Relaxed structures: NaLiCdO2

In NaLiCdO2, every Na atom was replaced by K, Rb or Cs. Each began in the structure of NaLiCdO2, and the atoms and the lattice relaxed within its symmetry.

NaLiCdO2 (P3m1), relaxed in r2SCAN (VASP):
{"group": "P3m1", "cell": {"a": 3.383, "c": 6.239}, "sites": [["Cd", "1c", "2/3", "1/3", 0.6079], ["Li", "1b", "1/3", "2/3", 0.2761], ["Na", "1a", 0, 0, 0.0022], ["O", "1b", "1/3", "2/3", 0.7804], ["O", "1c", "2/3", "1/3", 0.258]]}

NaLiCdO2 (P3m1), relaxed in PBEsol (Quantum ESPRESSO):
{"group": "P3m1", "cell": {"a": 3.384, "c": 6.27}, "sites": [["Cd", "1c", "2/3", "1/3", 0.6063], ["Li", "1b", "1/3", "2/3", 0.2814], ["Na", "1a", 0, 0, 0.0009], ["O", "1b", "1/3", "2/3", 0.776], ["O", "1c", "2/3", "1/3", 0.2599]]}

NaLiCdO2 (P3m1), relaxed in optB86b-vdW (VASP):
{"group": "P3m1", "cell": {"a": 3.408, "c": 6.265}, "sites": [["Cd", "1c", "2/3", "1/3", 0.6075], ["Li", "1b", "1/3", "2/3", 0.2777], ["Na", "1a", 0, 0, 0.0011], ["O", "1b", "1/3", "2/3", 0.7805], ["O", "1c", "2/3", "1/3", 0.2576]]}

NaLiCdO2 (P3m1), relaxed in vdW-DF-cx (SIESTA):
{"group": "P3m1", "cell": {"a": 3.428, "c": 6.289}, "sites": [["Cd", "1c", "2/3", "1/3", 0.6074], ["Li", "1b", "1/3", "2/3", 0.2829], ["Na", "1a", 0, 0, 0.0007], ["O", "1b", "1/3", "2/3", 0.7755], ["O", "1c", "2/3", "1/3", 0.258]]}

KLiCdO2 (P3m1), relaxed in PBEsol (Quantum ESPRESSO):
{"group": "P3m1", "cell": {"a": 3.481, "c": 6.835}, "sites": [["Cd", "1c", "2/3", "1/3", 0.5976], ["K", "1a", 0, 0, 0.9992], ["Li", "1b", "1/3", "2/3", 0.3117], ["O", "1b", "1/3", "2/3", 0.7367], ["O", "1c", "2/3", "1/3", 0.2793]]}

KLiCdO2 (P3m1), relaxed in optB86b-vdW (VASP):
{"group": "P3m1", "cell": {"a": 3.507, "c": 6.893}, "sites": [["Cd", "1c", "2/3", "1/3", 0.5977], ["K", "1a", 0, 0, 0.9991], ["Li", "1b", "1/3", "2/3", 0.3115], ["O", "1b", "1/3", "2/3", 0.7375], ["O", "1c", "2/3", "1/3", 0.2787]]}

KLiCdO2 (P3m1), relaxed in vdW-DF-cx (SIESTA):
{"group": "P3m1", "cell": {"a": 3.518, "c": 6.876}, "sites": [["Cd", "1c", "2/3", "1/3", 0.5983], ["K", "1a", 0, 0, 0.9989], ["Li", "1b", "1/3", "2/3", 0.3127], ["O", "1b", "1/3", "2/3", 0.7366], ["O", "1c", "2/3", "1/3", 0.278]]}

RbLiCdO2 (P3m1), relaxed in PBEsol (Quantum ESPRESSO):
{"group": "P3m1", "cell": {"a": 3.533, "c": 7.086}, "sites": [["Cd", "1c", "2/3", "1/3", 0.5945], ["Li", "1b", "1/3", "2/3", 0.3229], ["O", "1b", "1/3", "2/3", 0.7203], ["O", "1c", "2/3", "1/3", 0.2876], ["Rb", "1a", 0, 0, 0.999]]}

RbLiCdO2 (P3m1), relaxed in optB86b-vdW (VASP):
{"group": "P3m1", "cell": {"a": 3.553, "c": 7.163}, "sites": [["Cd", "1c", "2/3", "1/3", 0.5943], ["Li", "1b", "1/3", "2/3", 0.322], ["O", "1b", "1/3", "2/3", 0.7219], ["O", "1c", "2/3", "1/3", 0.2876], ["Rb", "1a", 0, 0, 0.9986]]}

RbLiCdO2 (P3m1), relaxed in vdW-DF-cx (SIESTA):
{"group": "P3m1", "cell": {"a": 3.566, "c": 7.115}, "sites": [["Cd", "1c", "2/3", "1/3", 0.5951], ["Li", "1b", "1/3", "2/3", 0.3239], ["O", "1b", "1/3", "2/3", 0.7211], ["O", "1c", "2/3", "1/3", 0.286], ["Rb", "1a", 0, 0, 0.9985]]}

CsLiCdO2 (P3m1), relaxed in PBEsol (Quantum ESPRESSO):
{"group": "P3m1", "cell": {"a": 3.613, "c": 7.299}, "sites": [["Cd", "1c", "2/3", "1/3", 0.5927], ["Cs", "1a", 0, 0, 0.0009], ["Li", "1b", "1/3", "2/3", 0.337], ["O", "1b", "1/3", "2/3", 0.6992], ["O", "1c", "2/3", "1/3", 0.2948]]}

CsLiCdO2 (P3m1), relaxed in optB86b-vdW (VASP):
{"group": "P3m1", "cell": {"a": 3.64, "c": 7.399}, "sites": [["Cd", "1c", "2/3", "1/3", 0.592], ["Cs", "1a", 0, 0, 0.0001], ["Li", "1b", "1/3", "2/3", 0.3365], ["O", "1b", "1/3", "2/3", 0.7004], ["O", "1c", "2/3", "1/3", 0.2955]]}

CsLiCdO2 (P3m1), relaxed in vdW-DF-cx (SIESTA):
{"group": "P3m1", "cell": {"a": 3.64, "c": 7.327}, "sites": [["Cd", "1c", "2/3", "1/3", 0.5927], ["Cs", "1a", 0, 0, 0], ["Li", "1b", "1/3", "2/3", 0.3377], ["O", "1b", "1/3", "2/3", 0.7012], ["O", "1c", "2/3", "1/3", 0.293]]}
